Relaxed structures: Fm-3m Co(100) on P4/mmm CoPt(001)

5 cells of Co(100) on 4 of CoPt(001), with [031] along [100]; the film is strained by −3.5% and −3.5% in the plane and +3.9% along its normal. The learned potential PET-MAD placed the film on the substrate, for up to three pairs of terminations. DFT then relaxed up to 6 Å on each side of the interface, with the rest of the substrate held and the rest of the film rigid, and the same atoms of each slab alone.

The interface (Co51Pt16), relaxed in r2SCAN+rVV10:
67
Lattice="5.3438 0 0 0 5.3438 0 0 0 40.32" pbc="T T F"
Pt 1.336 1.336 7.199
Pt 4.008 1.336 7.199
Pt 1.336 4.008 7.199
Pt 4.008 4.008 7.199
Co 0 0 9.055
Co 2.672 0 9.055
Co 0 2.672 9.055
Co 2.672 2.672 9.055
Pt 1.336 1.336 10.911
Pt 4.008 1.336 10.911
Pt 1.336 4.008 10.911
Pt 4.008 4.008 10.911
Co 0 0 12.766
Co 2.672 0 12.766
Co 0 2.672 12.766
Co 2.672 2.672 12.766
Pt 1.336 1.336 14.622
Pt 4.008 1.336 14.622
Pt 1.336 4.008 14.622
Pt 4.008 4.008 14.622
Co 2.721 0.004 16.494
Co 5.34 0.036 16.494
Co 2.689 2.627 16.494
Co 5.311 2.655 16.495
Pt 1.351 1.323 18.226
Pt 4.02 4.002 18.227
Pt 1.349 3.994 18.363
Pt 4.024 1.33 18.602
Co 2.21 0.222 20.323
Co 0.526 2.411 20.33
Co 2.942 3.151 20.328
Co 5.132 4.835 20.325
Co 1.373 3.985 22.067
Co 0.315 0.804 22.161
Co 2.434 1.818 22.16
Co 4.552 2.923 22.162
Co 3.537 5.042 22.16
Co 1.908 0.231 23.968
Co 4.049 1.308 23.972
Co 0.847 2.386 23.967
Co 2.971 3.45 23.968
Co 5.126 4.511 23.967
Co 0.31 0.776 25.789
Co 2.448 1.839 25.789
Co 4.583 2.91 25.789
Co 1.379 3.98 25.786
Co 3.519 5.048 25.788
Co 1.913 0.238 27.605
Co 4.051 1.307 27.605
Co 0.845 2.376 27.605
Co 2.982 3.445 27.605
Co 5.12 4.513 27.605
Co 0.31 0.773 29.423
Co 2.448 1.842 29.423
Co 4.585 2.91 29.423
Co 1.379 3.979 29.423
Co 3.517 5.048 29.423
Co 1.913 0.238 31.242
Co 4.051 1.307 31.242
Co 0.845 2.376 31.242
Co 2.982 3.445 31.242
Co 5.12 4.513 31.242
Co 0.31 0.773 33.06
Co 2.448 1.842 33.06
Co 4.585 2.91 33.06
Co 1.379 3.979 33.06
Co 3.517 5.048 33.06

The strained slab of Fm-3m Co(100) alone (Co35), relaxed in r2SCAN+rVV10:
35
Lattice="5.3438 0 0 0 5.3438 0 0 0 24" pbc="T T F"
Co 0.333 0.758 6.577
Co 2.471 1.826 6.577
Co 4.608 2.895 6.577
Co 1.402 3.964 6.577
Co 3.54 5.033 6.577
Co 1.936 0.223 8.346
Co 4.074 1.292 8.346
Co 0.868 2.361 8.346
Co 3.005 3.43 8.346
Co 5.143 4.498 8.346
Co 0.333 0.758 10.179
Co 2.471 1.826 10.179
Co 4.608 2.895 10.179
Co 1.402 3.964 10.179
Co 3.54 5.033 10.179
Co 1.936 0.223 12
Co 4.074 1.292 12
Co 0.868 2.361 12
Co 3.005 3.43 12
Co 5.143 4.498 12
Co 0.333 0.758 13.819
Co 2.471 1.826 13.819
Co 4.608 2.895 13.819
Co 1.402 3.964 13.819
Co 3.54 5.033 13.819
Co 1.936 0.223 15.637
Co 4.074 1.292 15.637
Co 0.868 2.361 15.637
Co 3.005 3.43 15.637
Co 5.143 4.498 15.637
Co 0.333 0.758 17.456
Co 2.471 1.826 17.456
Co 4.608 2.895 17.456
Co 1.402 3.964 17.456
Co 3.54 5.033 17.456

The interface (Co51Pt16), relaxed in r2SCAN+rVV10:
67
Lattice="5.3438 0 0 0 5.3438 0 0 0 40.32" pbc="T T F"
Co 0 0 7.105
Co 2.672 0 7.105
Co 0 2.672 7.105
Co 2.672 2.672 7.105
Pt 1.336 1.336 8.961
Pt 4.008 1.336 8.961
Pt 1.336 4.008 8.961
Pt 4.008 4.008 8.961
Co 0 0 10.817
Co 2.672 0 10.817
Co 0 2.672 10.817
Co 2.672 2.672 10.817
Pt 1.336 1.336 12.672
Pt 4.008 1.336 12.672
Pt 1.336 4.008 12.672
Pt 4.008 4.008 12.672
Co 0 0 14.528
Co 2.672 0 14.528
Co 0 2.672 14.528
Co 2.672 2.672 14.528
Pt 1.335 1.336 16.357
Pt 4.007 1.336 16.385
Pt 1.337 4.008 16.385
Pt 4.009 4.007 16.407
Co 2.614 0.023 18.259
Co 0.024 0.06 18.26
Co 0.06 2.648 18.261
Co 2.649 2.614 18.26
Pt 4 1.333 20.049
Pt 1.342 4.009 20.05
Pt 4.013 4.006 19.978
Pt 1.328 1.337 20.242
Co 2.907 0.755 22.277
Co 5.057 1.905 22.28
Co 1.88 2.926 22.285
Co 0.73 5.076 22.271
Co 3.976 3.999 22.398
Co 4.516 0.271 24.109
Co 1.308 1.328 24.087
Co 3.443 2.388 24.111
Co 0.249 3.465 24.109
Co 2.366 4.539 24.11
Co 2.91 0.793 25.916
Co 5.049 1.866 25.916
Co 1.844 2.932 25.915
Co 3.979 4.001 25.917
Co 0.77 5.07 25.916
Co 4.514 0.261 27.737
Co 1.307 1.329 27.737
Co 3.445 2.398 27.737
Co 0.239 3.467 27.737
Co 2.376 4.536 27.737
Co 2.91 0.795 29.555
Co 5.048 1.864 29.555
Co 1.842 2.933 29.555
Co 3.979 4.001 29.555
Co 0.773 5.07 29.555
Co 4.514 0.261 31.374
Co 1.307 1.329 31.374
Co 3.445 2.398 31.374
Co 0.239 3.467 31.374
Co 2.376 4.536 31.374
Co 2.91 0.795 33.193
Co 5.048 1.864 33.193
Co 1.842 2.933 33.193
Co 3.979 4.001 33.193
Co 0.773 5.07 33.193
